Relaxed point defects in BaSr3Ti4O12 (I4mm)

Each is one defect in a periodic cell, named by the atoms that it adds and removes. Nearby atoms may have rearranged, and its site needn't be the most stable one. Unless it was free, the lattice is the bulk crystal's, which may come from another functional.

O in place of one Ba atom (Ba3O49Sr12Ti16, charge -4), loosely relaxed in r2SCAN:
80
Lattice="-7.8444 7.8444 0 7.8444 7.8444 0 0 7.8444 -7.9272" pbc="T T T"
O 0.757 9.647 -7.908
O -2.038 9.842 -7.878
Sr -0.119 11.87 -7.916
Sr 3.988 11.88 -7.921
O -5.833 13.689 -7.886
O 1.946 13.746 -7.868
O 5.839 13.7 -7.877
Sr -3.816 15.506 -7.926
Ba -0.007 15.697 -7.897
O -4.895 17.584 -7.914
O -2.027 17.634 -7.867
O 1.986 17.605 -7.882
Sr 3.889 19.531 -7.926
O -2.017 13.669 -7.847
Ti 1.839 9.722 -6.336
O 1.917 11.677 -6.064
Ti -1.897 9.748 -6.009
Ti 1.978 13.703 -5.963
Ti -5.917 13.765 -6.028
Ti 5.95 13.77 -6.013
O 1.929 19.617 -5.96
O -0.016 5.839 -5.858
O 1.97 7.833 -5.854
O -1.994 11.745 -5.886
O 5.892 11.762 -5.919
O -0.027 13.647 -5.887
Ti -1.966 13.692 -5.913
O 3.89 13.69 -5.923
O -3.958 13.751 -5.881
O -1.955 15.646 -5.872
O 1.943 15.628 -5.856
Ti -2.053 17.642 -5.947
Ti 1.949 17.65 -5.88
O 3.917 17.598 -5.911
O -0.007 17.65 -5.908
O 5.789 15.659 -5.839
O 3.951 9.726 -5.746
O -0.07 9.815 -5.653
Sr -3.975 7.893 -3.953
Sr 0.023 7.891 -4.004
Sr 3.873 7.876 -3.967
Sr 0.006 11.686 -3.958
Ba 3.876 11.719 -3.957
O 1.923 17.632 -4.006
Sr 0.013 19.55 -3.974
O 1.896 5.826 -3.887
O -1.951 5.874 -3.916
O -1.938 9.758 -3.895
O 1.905 9.786 -3.853
O 5.859 9.76 -3.915
Ba -3.962 11.724 -3.922
O -1.963 13.72 -3.892
O 1.902 13.661 -3.916
Sr 0.025 15.738 -3.923
O -0.065 17.696 -2.213
O -3.892 9.7 -2.139
Ti -1.962 5.856 -2.049
Ti 1.969 5.855 -1.994
O 1.921 7.788 -1.968
O 5.82 7.817 -1.981
Ti -2.045 9.789 -2.009
Ti 1.942 9.798 -2.006
Ti 5.942 9.754 -1.979
O -0.018 13.644 -1.974
Ti -1.898 13.754 -1.963
Ti 1.927 13.758 -1.965
O 1.959 15.667 -2.004
O -0.032 5.785 -1.923
O -3.947 5.908 -1.949
O 3.887 5.881 -1.904
O -1.945 7.797 -1.924
O 3.899 9.739 -1.912
O -0.01 9.835 -1.904
O 5.823 11.749 -1.919
O -1.99 11.757 -1.891
O 1.959 11.764 -1.868
O 1.943 3.849 -1.784
Ti -6.002 9.728 -1.576
Sr 3.943 7.883 -0.005
Sr -0.002 11.725 -0.003

O in place of one Ba atom (Ba3O49Sr12Ti16, charge -3, atomic moments summing to 0.9 μB), loosely relaxed in r2SCAN:
80
Lattice="-7.8444 7.8444 0 7.8444 7.8444 0 0 7.8444 -7.9272" pbc="T T T"
O 0.896 9.593 -7.923
O -1.97 9.839 -7.88
Sr -0.092 11.869 -7.915
Sr 3.972 11.878 -7.922
O -5.837 13.695 -7.886
O -2.02 13.666 -7.851
O 1.949 13.729 -7.867
O 5.827 13.698 -7.878
Ba -0.015 15.688 -7.895
O -5.035 17.59 -7.891
O -2.062 17.628 -7.865
O 1.974 17.61 -7.881
Ti 1.866 9.732 -6.155
Ti -1.904 9.753 -6.007
O 1.915 11.677 -6.031
Ti 1.98 13.72 -5.959
Ti -5.917 13.76 -6.026
Ti 5.949 13.772 -6.014
O 1.927 19.607 -5.958
O -0.018 5.828 -5.865
O -1.977 11.739 -5.885
O 5.883 11.755 -5.922
O -3.958 13.74 -5.889
Ti -1.963 13.695 -5.922
O -0.026 13.656 -5.889
O 3.89 13.696 -5.922
O -1.967 15.647 -5.872
O 1.945 15.636 -5.852
Ti -2.048 17.645 -5.946
O -0.015 17.65 -5.906
O 3.923 17.602 -5.933
Ti 1.947 17.655 -5.893
O 1.972 7.826 -5.816
O 5.799 15.663 -5.839
O 3.928 9.729 -5.749
O -0.048 9.809 -5.667
Sr -3.96 7.883 -3.958
Sr 0.007 7.868 -3.99
Sr 3.89 7.855 -3.963
Sr -0.008 11.711 -3.956
O 1.932 17.637 -3.982
Sr -0.002 19.57 -3.977
O 1.891 5.817 -3.887
O -1.948 5.878 -3.914
O -1.945 9.754 -3.891
O 1.908 9.79 -3.878
O 5.854 9.759 -3.918
Ba -3.947 11.736 -3.933
Ba 3.888 11.736 -3.949
O -1.96 13.721 -3.892
O 1.898 13.658 -3.917
Sr 0.01 15.714 -3.941
O -0.049 17.678 -2.212
O -3.916 9.712 -2.111
Ti -1.961 5.857 -2.041
Ti 1.968 5.873 -2.002
O 1.927 7.798 -1.971
O 5.813 7.821 -1.98
Ti -2.043 9.797 -2.006
Ti 1.94 9.807 -2.004
Ti 5.929 9.758 -1.988
O -0.02 13.642 -1.968
Ti -1.899 13.76 -1.96
Ti 1.926 13.757 -1.972
O 1.973 15.664 -2.033
O -0.031 5.796 -1.919
O -3.949 5.894 -1.94
O 3.884 5.877 -1.907
O -1.962 7.8 -1.927
O 3.904 9.745 -1.9
O -0.018 9.829 -1.909
O 5.842 11.742 -1.921
O -1.992 11.753 -1.889
O 1.951 11.755 -1.869
O 1.935 3.844 -1.807
Ti -5.988 9.739 -1.744
Sr -3.836 7.674 -0.002
Sr 3.945 7.877 -0.004
Sr -0.01 11.745 -0.003
Sr 3.903 11.7 -0.003

O in place of one Sr atom (Ba4O49Sr11Ti16, charge -2), loosely relaxed in r2SCAN:
80
Lattice="-7.8444 7.8444 0 7.8444 7.8444 0 0 7.8444 -7.9272" pbc="T T T"
O 2.017 9.833 -7.856
Sr 0.067 11.78 -7.92
O -5.795 13.704 -7.866
O 5.801 13.712 -7.883
Ba -7.806 15.682 -7.92
Ba 0.018 15.689 -7.918
O -2.025 17.581 -7.853
O 2.008 17.666 -7.853
O 2.054 13.718 -7.839
O -2.042 13.821 -7.829
O 5.803 17.613 -7.847
O 5.888 15.792 -6.18
Ti -1.882 9.946 -5.956
O -0.005 9.984 -5.964
O 5.797 11.747 -5.988
O -2.047 11.805 -5.994
Ti 2.02 13.714 -5.96
Ti -1.926 17.671 -5.975
Ti 2.027 17.655 -5.973
O 0.009 21.4 -6.024
O 1.946 7.845 -5.931
O 3.91 9.709 -5.851
Ti 1.983 9.757 -5.924
O -5.833 11.764 -5.89
O 2.024 11.781 -5.893
O -0.002 13.65 -5.923
Ti 5.953 13.69 -5.882
Ti -5.883 13.753 -5.932
Ti -1.94 13.785 -5.948
O -0.015 17.739 -5.906
O -3.935 9.74 -5.839
O -3.931 13.829 -5.833
O 3.949 13.844 -5.801
O -1.906 15.704 -5.77
O 1.901 15.695 -5.846
O -1.702 7.431 -4.838
Sr -7.749 11.733 -3.966
O 1.921 5.856 -3.905
Sr 3.94 7.843 -3.94
O -5.94 9.781 -3.879
O 1.934 9.818 -3.906
O -1.94 9.946 -3.927
O 5.94 9.87 -3.87
Ba 3.914 11.735 -3.933
Ba -3.908 11.794 -3.929
Sr 0.048 11.773 -3.945
O -1.887 13.685 -3.893
O 1.889 13.75 -3.884
Sr 0.01 15.686 -3.941
Sr 3.85 15.716 -3.921
O 5.992 13.281 -3.799
Ti -1.883 9.737 -2.077
O -3.921 5.882 -1.97
Ti -1.877 5.858 -2.028
Ti 1.955 5.927 -2.048
O 3.908 5.902 -1.967
O -2.034 7.823 -1.985
O 5.861 7.843 -1.97
Ti -5.838 9.822 -1.973
Ti 1.953 9.763 -2.045
Ti 5.913 9.823 -1.965
Ti 2.008 13.714 -1.979
O 0.001 1.984 -1.891
O 1.961 3.919 -1.895
O -5.854 7.84 -1.922
O 2.019 7.84 -1.88
O -3.923 9.789 -1.948
O 3.902 9.782 -1.941
O -0.005 9.87 -1.863
O -1.964 11.755 -1.859
O 1.941 11.76 -1.904
Ti -1.932 13.702 -1.94
O 0.002 13.7 -1.888
O 0.016 5.792 -1.804
O -1.984 3.89 -1.691
Sr -3.914 3.937 -0.009
Sr -3.891 7.842 -0.019
Sr 3.944 7.833 -0.031
Sr -3.878 11.759 -0.02
Sr 0.022 11.757 -0.011

O in place of one Sr atom (Ba4O49Sr11Ti16, charge -4), loosely relaxed in r2SCAN:
80
Lattice="-7.8444 7.8444 0 7.8444 7.8444 0 0 7.8444 -7.9272" pbc="T T T"
Ba -0.076 7.895 -7.875
Sr -3.866 11.705 -7.856
Sr 3.925 11.802 -7.924
O -1.971 13.629 -7.922
O 1.906 13.723 -7.894
Ba -0.004 15.672 -7.916
O -5.739 17.558 -7.902
O -2.15 17.64 -7.912
O 2.06 17.567 -7.909
O -1.962 21.472 -7.919
O 1.884 21.586 -7.885
Sr 4.027 15.788 -7.824
O 0.111 9.841 -6.118
O 2.062 11.739 -6.056
Ti 2.023 9.826 -5.963
O -2.117 11.851 -5.984
Ti -5.874 13.729 -5.998
O -0.035 13.735 -5.953
O -3.98 13.777 -5.978
O 3.87 13.754 -5.986
Ti 5.877 13.762 -5.954
O -2 15.66 -5.993
Ti 2.001 17.632 -5.993
O -0.065 17.684 -6.037
O 1.929 19.591 -5.987
O 5.79 11.7 -5.922
O 7.811 13.608 -5.851
Ti 1.94 13.7 -5.942
Ti -1.915 13.762 -5.896
O 5.876 15.541 -5.933
Ti -1.941 17.662 -5.899
O 1.873 7.799 -5.849
O 3.904 9.674 -5.827
O 1.869 15.643 -5.849
O 3.764 17.557 -5.806
Ti -1.012 10.738 -4.969
Sr -0.008 7.724 -3.97
Sr -3.821 7.897 -4.047
Ba -3.983 11.742 -3.97
O -0.113 11.718 -3.99
Sr 7.829 11.745 -3.954
Ba 3.878 11.764 -3.955
O -1.871 17.544 -3.998
O 1.935 5.824 -3.914
Sr 3.909 7.845 -3.943
O 1.902 9.702 -3.934
O 5.818 13.744 -3.923
O 2.022 13.772 -3.924
O -2.097 13.853 -3.948
Sr 0.018 15.656 -3.943
O 1.771 17.668 -3.915
O -1.913 9.57 -3.805
O -3.972 9.712 -2.072
O 3.866 9.715 -2.086
Ti 1.922 9.838 -2.06
Ti 1.941 13.691 -2.054
O -0.044 5.796 -2.002
Ti -1.982 5.894 -1.957
Ti 1.994 5.898 -1.976
O 1.863 7.81 -2.014
O 5.85 7.798 -1.957
Ti -5.868 9.765 -2.004
O 5.832 11.745 -2.04
Ti -1.903 13.705 -2.019
O 1.891 15.661 -1.995
O -0.025 1.996 -1.89
O 1.952 3.892 -1.865
O -3.973 5.896 -1.879
O 3.871 5.919 -1.899
O -1.995 7.792 -1.884
Ti 5.864 9.805 -1.916
Ti -1.913 9.858 -1.896
O -2.136 11.741 -1.888
O -0.037 13.732 -1.93
O -0.033 9.817 -1.766
O 2.01 11.745 -1.81
Sr -0.019 3.907 -0.062
O 5.727 9.847 -0.135
Sr -3.908 7.826 -0.013
Sr 0.028 11.788 -0.004

O in place of one Sr atom (Ba4O49Sr11Ti16, charge -1, atomic moments summing to 0.9 μB), loosely relaxed in r2SCAN:
80
Lattice="-7.8444 7.8444 0 7.8444 7.8444 0 0 7.8444 -7.9272" pbc="T T T"
O 2.005 9.828 -7.86
O -5.81 13.706 -7.868
Ba -7.824 15.687 -7.909
Ba 0.022 15.69 -7.926
O 1.999 17.655 -7.852
O 2.044 13.725 -7.837
O -2.042 13.823 -7.836
O 5.797 13.772 -7.835
O -2.031 17.583 -7.85
O 5.789 17.566 -7.821
O 0.019 21.281 -6.057
Ti -1.901 10.022 -5.961
O -0.026 10.018 -5.978
O -2.09 11.836 -6
O 5.756 11.751 -5.989
Ti 2.035 13.726 -5.957
Ti -1.928 13.797 -5.957
Ti -1.928 17.632 -5.98
Ti 2.028 17.643 -5.968
O 1.915 7.841 -5.938
O -1.925 7.939 -5.884
Ti 1.979 9.748 -5.934
O 3.901 9.697 -5.854
O -5.782 11.748 -5.905
O 2.036 11.79 -5.9
O -0.017 13.645 -5.913
Ti 5.971 13.592 -5.928
Ti -5.856 13.74 -5.949
O -0.028 17.759 -5.904
O -3.936 13.854 -5.839
O 3.952 13.899 -5.795
O -1.898 15.709 -5.772
O 1.865 15.695 -5.832
O 3.924 17.518 -5.849
O -1.159 7.45 -4.885
O 1.925 5.839 -3.911
Sr 3.917 7.841 -3.949
Sr -3.967 7.854 -3.899
O -5.95 9.793 -3.882
O 1.941 9.829 -3.911
O -1.956 9.922 -3.93
O 5.931 9.863 -3.874
Sr -7.777 11.746 -3.949
Ba 3.905 11.736 -3.923
Ba -3.924 11.786 -3.928
Sr 0.068 11.774 -3.943
O -1.896 13.691 -3.89
O 1.886 13.743 -3.881
Sr 0.031 15.69 -3.935
O 5.894 13.42 -3.824
Ti 1.947 5.921 -2.059
Ti -1.889 9.745 -2.072
Ti 1.952 9.757 -2.052
Ti -1.898 5.873 -2.002
O 3.906 5.895 -1.954
O -2.059 7.834 -1.974
O 5.852 7.843 -1.97
Ti -5.849 9.819 -1.978
Ti 5.904 9.812 -1.984
Ti -1.939 13.7 -1.979
Ti 1.996 13.713 -1.98
O -0.016 1.979 -1.887
O 1.95 3.924 -1.894
O -3.941 5.883 -1.938
O -5.874 7.842 -1.933
O 2.031 7.837 -1.891
O -3.935 9.791 -1.943
O 3.9 9.782 -1.943
O -0.012 9.864 -1.873
O 1.933 11.757 -1.904
O -0.014 13.704 -1.882
O -0.001 5.802 -1.831
O -1.968 11.76 -1.838
O -1.975 3.898 -1.729
Sr 3.915 7.829 -0.051
Sr 0.089 3.947 -0.011
Sr -3.917 7.845 -0.022
Sr -3.907 11.745 -0.041
Sr 0.049 11.729 -0.035
Sr 3.908 11.774 -0.037

O in place of one Sr atom (Ba4O49Sr11Ti16, charge -3, atomic moments summing to 0.8 μB), loosely relaxed in r2SCAN:
80
Lattice="-7.8444 7.8444 0 7.8444 7.8444 0 0 7.8444 -7.9272" pbc="T T T"
Ba -0.096 7.899 -7.881
O -1.984 13.625 -7.884
O -5.951 13.792 -7.866
O 1.914 13.756 -7.907
Ba -0.012 15.656 -7.92
O -5.705 17.541 -7.892
O -2.24 17.598 -7.901
O -1.978 21.503 -7.923
Sr -3.862 11.698 -7.833
Sr 4.016 15.757 -7.83
O 0.069 9.896 -6.176
O 2.084 11.745 -6.095
O -0.083 17.725 -6.098
Ti 2.038 9.817 -6.015
O 5.73 11.699 -5.964
Ti -5.885 13.719 -5.994
Ti 1.942 13.698 -5.952
O -3.962 13.762 -5.962
O 3.864 13.793 -5.988
Ti 5.869 13.754 -5.968
Ti 1.99 17.618 -5.994
O 1.951 19.587 -6.021
O -2.016 11.802 -5.875
O -0.027 13.676 -5.932
Ti -1.925 13.767 -5.929
O 5.9 15.53 -5.892
O -1.963 15.65 -5.927
O 1.821 15.651 -5.855
Ti -1.944 17.675 -5.897
O -0.038 21.42 -5.862
O 1.845 7.813 -5.797
O 3.746 17.536 -5.797
O 3.872 9.635 -5.725
Ti -0.843 10.785 -4.91
Sr -3.799 7.893 -4.055
Sr -0.02 7.703 -3.966
Ba -3.964 11.721 -3.984
Sr 7.819 11.745 -3.961
Ba 3.841 11.763 -3.963
O -1.824 17.6 -4.004
O 1.635 9.847 -3.941
O 0.287 11.702 -3.866
O -5.918 13.634 -3.921
O 5.812 13.701 -3.92
O -2.051 13.773 -3.935
O 2.041 13.807 -3.917
Sr -3.928 15.632 -3.939
Sr 0.004 15.638 -3.948
O 1.731 17.675 -3.927
O -1.806 9.659 -3.828
O 3.817 9.694 -2.199
O 1.836 7.82 -2.081
O -3.976 9.706 -2.123
Ti 1.945 13.71 -2.054
O -0.056 5.779 -1.997
Ti -1.995 5.87 -1.996
Ti 1.986 5.9 -1.992
Ti -5.884 9.771 -2.036
Ti 1.903 9.856 -1.998
O 5.796 11.749 -2.008
Ti -1.904 13.698 -2.029
O -1.994 15.646 -2.009
O 1.876 15.677 -1.985
O -0.038 2.014 -1.858
O 1.954 3.888 -1.857
O -3.967 5.921 -1.87
O 3.868 5.926 -1.918
O -1.986 7.795 -1.928
Ti -1.934 9.836 -1.86
Ti 5.847 9.795 -1.94
O -2.114 11.735 -1.89
O -0.031 13.725 -1.93
O -0.061 9.845 -1.674
O 2.047 11.76 -1.74
O 5.641 9.815 -0.166
Sr -0.026 3.924 -0.085
Sr 3.916 3.982 -0.025
Sr -3.927 7.795 -0.036
O 2.092 9.687 -0.007
Sr 0.024 11.815 -0.001

O in place of one Ti atom (Ba4O49Sr12Ti15, charge -2), loosely relaxed in r2SCAN:
80
Lattice="-7.8444 7.8444 0 7.8444 7.8444 0 0 7.8444 -7.9272" pbc="T T T"
Ba -0.028 7.864 -7.88
Sr -0.002 11.787 -7.916
O -2.011 13.706 -7.864
O 5.84 13.717 -7.86
O -1.943 17.68 -7.87
O 5.796 17.666 -7.861
O 1.881 9.91 -7.821
O 1.953 13.552 -7.813
O -5.863 13.792 -7.815
O 2.017 17.716 -7.735
Ti 2.001 9.832 -6.009
O 3.918 9.884 -6.001
Ti -1.922 13.709 -5.978
Ti 5.919 13.73 -5.971
Ti -1.924 17.665 -5.975
Ti 1.994 17.664 -5.971
O -0.024 5.95 -5.863
O 2.017 7.881 -5.87
O -3.922 9.84 -5.863
Ti -1.96 9.793 -5.93
O -5.975 11.795 -5.862
O -1.893 11.768 -5.881
Ti -5.867 13.742 -5.948
O -3.934 13.696 -5.892
Ti 1.99 13.735 -5.942
O 3.899 13.67 -5.898
O -0.023 13.781 -5.89
O -2.049 15.699 -5.883
O 2.02 15.668 -5.916
O 5.777 15.68 -5.874
O -1.898 19.618 -5.896
O -0.012 9.746 -5.758
O -0.012 17.607 -5.848
O 1.831 11.732 -5.706
Sr -3.899 7.85 -3.974
Sr -7.805 11.79 -4.002
Sr -3.855 15.571 -4
Sr 0.024 15.69 -3.981
O -1.966 5.879 -3.898
O 1.909 5.887 -3.916
O 2.169 9.437 -3.855
O -5.917 9.749 -3.871
O -2.055 9.764 -3.915
O 5.904 9.815 -3.92
Ba -3.922 11.766 -3.933
Sr 0.046 11.751 -3.866
Ba 3.906 11.785 -3.943
O -1.947 13.754 -3.902
O 1.918 13.857 -3.911
Sr 0.123 7.903 -3.833
O 2.589 9.986 -2.56
O 3.849 9.389 -2.113
Ti -1.952 5.898 -2.004
Ti 1.982 5.873 -1.992
Ti -5.828 9.814 -2.01
Ti -1.9 9.81 -2.006
Ti 5.96 9.827 -2.023
O -0.14 9.889 -2.043
Ti -1.933 13.743 -1.983
Ti 1.982 13.783 -1.994
O -0.066 2.074 -1.932
O 1.957 3.864 -1.917
O -0.082 5.676 -1.924
O 3.913 5.9 -1.91
O -3.939 6.034 -1.935
O -1.938 7.822 -1.937
O 5.848 7.877 -1.925
O 5.65 11.72 -1.868
O -2.01 11.796 -1.908
O -0.061 13.775 -1.937
O 1.821 7.612 -1.831
O -5.983 7.927 -1.845
O -3.97 9.752 -1.83
O 1.881 12.03 -1.819
Sr 3.824 7.882 -0.08
Sr 0.126 11.671 -0.118
Sr -3.889 7.841 -0.005
Ba 0.059 7.903 -0.031
Sr 3.83 11.75 -0.032
Sr -3.868 11.782 -0.032

O in place of one Ti atom (Ba4O49Sr12Ti15, charge -4), loosely relaxed in r2SCAN:
80
Lattice="-7.8444 7.8444 0 7.8444 7.8444 0 0 7.8444 -7.9272" pbc="T T T"
Ba -0.008 7.85 -7.906
O 1.803 9.931 -7.925
O -1.96 13.616 -7.87
O 1.887 13.611 -7.87
Sr 3.849 15.487 -7.892
O -1.928 17.76 -7.891
Sr -3.905 19.572 -7.926
Sr 3.785 19.719 -7.913
O -1.94 21.468 -7.863
O 1.843 21.469 -7.854
O -1.66 9.956 -7.805
O 1.781 17.835 -7.709
O 3.894 9.925 -6.066
Ti -1.934 9.805 -5.96
O -3.924 9.953 -6.031
O -3.965 13.622 -5.975
O 3.869 13.617 -5.98
Ti -1.938 13.722 -5.97
Ti 5.911 13.713 -5.954
O -5.766 15.669 -6.039
O -2.147 15.688 -6.004
O 2.072 15.684 -5.978
O 5.67 15.684 -5.994
Ti 1.991 17.663 -5.977
Ti 1.964 9.787 -5.899
O 1.747 11.796 -5.851
Ti -5.899 13.715 -5.932
Ti 1.94 13.711 -5.939
O -0.044 13.889 -5.852
Ti -1.939 17.635 -5.904
O -0.052 6.034 -5.776
O -6.068 11.808 -5.758
O -1.823 11.794 -5.769
O 5.976 11.785 -5.83
O -0.049 17.531 -5.791
O -0.049 9.654 -5.735
O 1.979 9.697 -4.121
Sr 3.851 7.839 -3.974
Ba 3.837 11.759 -3.951
Sr 3.894 15.701 -3.967
O -1.991 17.552 -3.99
O -2.075 5.97 -3.905
O 1.978 5.989 -3.941
O -2.131 9.687 -3.925
Sr 7.825 11.712 -3.927
Ba -3.946 11.751 -3.943
O -2.066 13.872 -3.92
O 1.963 13.87 -3.944
Sr 0.015 15.73 -3.937
O 2.002 17.537 -3.898
Sr 0.142 7.943 -3.819
Sr 0.107 11.595 -3.85
O 3.914 9.717 -2.412
O -0.182 9.776 -2.071
O -0.07 17.596 -2.085
O 1.807 3.897 -2.038
Ti -1.981 5.903 -2.009
O -0.075 5.874 -2.015
Ti 1.976 5.909 -1.993
Ti -5.913 9.809 -1.957
Ti -1.958 9.802 -1.992
O 5.828 11.747 -1.994
O -1.925 11.791 -2.023
O 1.86 11.931 -2.003
Ti -1.961 13.738 -2.033
Ti 1.946 13.711 -1.995
O -0.062 13.814 -2.036
O 3.902 5.76 -1.85
O -3.96 5.896 -1.85
O 2.011 7.68 -1.88
O -2.091 7.822 -1.856
O -5.865 7.875 -1.854
Ti 5.834 9.803 -1.92
O 5.754 7.826 -1.842
O -3.994 9.868 -1.815
O 4.11 9.765 -1.01
Sr 0.05 11.677 -0.152
Ba 0.067 7.943 -0.066
Sr 0.021 3.953 -0.021
Sr -3.933 7.887 -0.005

O in place of one Ti atom (Ba4O49Sr12Ti15, charge -1, atomic moments summing to 0.9 μB), loosely relaxed in r2SCAN:
80
Lattice="-7.8444 7.8444 0 7.8444 7.8444 0 0 7.8444 -7.9272" pbc="T T T"
Ba -0.025 7.842 -7.887
Sr 0.002 11.807 -7.915
O -2.009 13.715 -7.867
O 5.836 13.725 -7.865
O -1.982 17.667 -7.863
O 5.783 17.661 -7.873
O 1.907 9.872 -7.849
O 1.957 13.572 -7.821
O -5.865 13.792 -7.829
O 2.015 17.716 -7.751
Ti 1.995 9.824 -6.065
Ti -1.917 13.721 -5.98
Ti 5.923 13.723 -5.975
Ti -1.919 17.66 -5.977
Ti 2.001 17.658 -5.98
O -0.022 5.939 -5.863
O -3.92 9.832 -5.859
Ti -1.96 9.794 -5.933
O 3.896 9.853 -5.935
O -5.964 11.798 -5.883
O -1.902 11.771 -5.897
O 5.929 11.771 -5.893
Ti -5.86 13.733 -5.945
O -3.935 13.719 -5.895
Ti 1.993 13.732 -5.946
O 3.902 13.678 -5.901
O -0.019 13.766 -5.881
O -2.035 15.697 -5.875
O 2.013 15.667 -5.907
O 5.796 15.682 -5.877
O 1.996 7.893 -5.792
O -0.005 9.76 -5.773
O -0.021 17.614 -5.84
O 1.85 11.724 -5.735
Sr -3.889 7.841 -3.982
Sr -7.804 11.788 -4.008
Sr -3.852 15.604 -4.004
Sr 0.036 15.679 -3.997
O 1.912 5.85 -3.921
O -1.96 5.88 -3.902
Sr 0.074 7.863 -3.874
O -2.032 9.773 -3.924
O 5.875 9.803 -3.895
Ba -3.912 11.771 -3.948
Sr 0.031 11.762 -3.887
Ba 3.922 11.798 -3.943
O -1.953 13.767 -3.903
O 1.921 13.84 -3.916
O 1.922 17.609 -3.888
O 2.133 9.616 -3.705
O 2.381 9.823 -2.366
O 3.707 9.585 -2.086
Ti -1.943 5.893 -2.003
Ti 1.983 5.857 -1.998
O -1.927 7.824 -1.95
Ti -5.802 9.806 -2.036
Ti -1.888 9.808 -2.013
Ti 6.016 9.829 -2.007
O -0.12 9.907 -2.021
Ti -1.942 13.729 -1.99
Ti 1.99 13.781 -2.001
O -0.043 2.059 -1.924
O 1.962 3.854 -1.901
O -0.069 5.685 -1.929
O 3.914 5.876 -1.908
O -3.931 6.044 -1.934
O 1.857 7.611 -1.879
O -5.979 7.909 -1.883
O 5.782 7.895 -1.927
O -3.955 9.734 -1.862
O 5.671 11.725 -1.872
O -2.018 11.796 -1.912
O 1.967 11.99 -1.882
O -0.053 13.757 -1.938
Ba 0.079 7.911 -0.052
Sr 0.145 11.681 -0.137
Sr -3.865 7.831 -0.008
Sr 3.855 7.856 -0.042
Sr -3.86 11.785 -0.029
Sr 3.857 11.762 -0.01

O in place of one Ti atom (Ba4O49Sr12Ti15, charge -3, atomic moments summing to 0.9 μB), loosely relaxed in r2SCAN:
80
Lattice="-7.8444 7.8444 0 7.8444 7.8444 0 0 7.8444 -7.9272" pbc="T T T"
Ba -0.003 7.839 -7.895
O -1.796 9.928 -7.859
Sr -4 11.889 -7.896
O -1.968 13.642 -7.862
O 1.898 13.626 -7.869
Sr 3.864 15.487 -7.875
O -1.912 17.756 -7.867
O -1.952 21.476 -7.854
O 1.875 21.496 -7.858
O 1.768 17.796 -7.699
O 3.905 9.916 -6.054
Ti -1.948 9.79 -5.965
O -3.929 9.932 -6.021
O 3.879 13.634 -5.968
O -3.957 13.657 -5.955
Ti -1.928 13.719 -5.963
Ti 5.917 13.705 -5.952
O -5.788 15.677 -6.014
O -2.12 15.701 -5.976
O 5.691 15.689 -5.977
Ti -1.942 17.639 -5.961
Ti 1.997 17.651 -5.952
Ti 1.973 9.785 -5.907
O 1.771 11.796 -5.877
Ti -5.892 13.714 -5.935
Ti 1.954 13.704 -5.939
O -0.037 13.861 -5.855
O 2.05 15.686 -5.94
O -0.044 6.009 -5.791
O -0.06 9.694 -5.809
O -6.041 11.807 -5.795
O -1.855 11.794 -5.803
O 5.961 11.782 -5.813
O -0.06 17.565 -5.745
O 1.95 9.729 -4.127
Sr 3.857 7.815 -3.995
Sr -7.826 11.762 -3.957
Sr 0.051 15.691 -3.967
Sr 3.905 15.686 -3.965
O -2.053 5.966 -3.9
O 1.961 5.953 -3.943
O -5.844 9.721 -3.888
O -2.102 9.698 -3.931
O 5.804 9.711 -3.911
Sr 0.114 11.623 -3.869
Ba -3.93 11.76 -3.94
Ba 3.851 11.763 -3.944
O 1.956 13.839 -3.943
O -2.044 13.869 -3.908
Sr 0.151 7.943 -3.844
O 3.744 9.689 -2.407
O -0.158 9.798 -2.058
O -0.077 17.623 -2.076
O 1.829 3.883 -2.012
O -0.077 5.832 -1.994
Ti -1.969 5.903 -2.01
Ti 1.982 5.904 -1.987
Ti -1.931 9.805 -2.021
Ti 5.957 9.801 -1.987
O 5.778 11.728 -1.967
O -1.939 11.793 -2.003
O 1.87 11.931 -1.985
Ti -1.955 13.737 -2.025
Ti 1.963 13.709 -1.988
O -0.062 13.816 -2.016
O 3.906 5.781 -1.858
O -3.954 5.93 -1.86
O 1.968 7.673 -1.905
O -2.054 7.828 -1.862
O -5.891 7.886 -1.882
Ti -5.835 9.809 -1.947
O 5.73 7.861 -1.827
O -3.971 9.846 -1.807
O 3.856 9.761 -1.084
Sr 0.08 11.687 -0.153
Ba 0.08 7.921 -0.056
O 1.816 2.066 -0.001
Sr 0.025 3.937 -0.002
Sr -3.931 7.865 0
Sr -3.911 11.74 -0.006
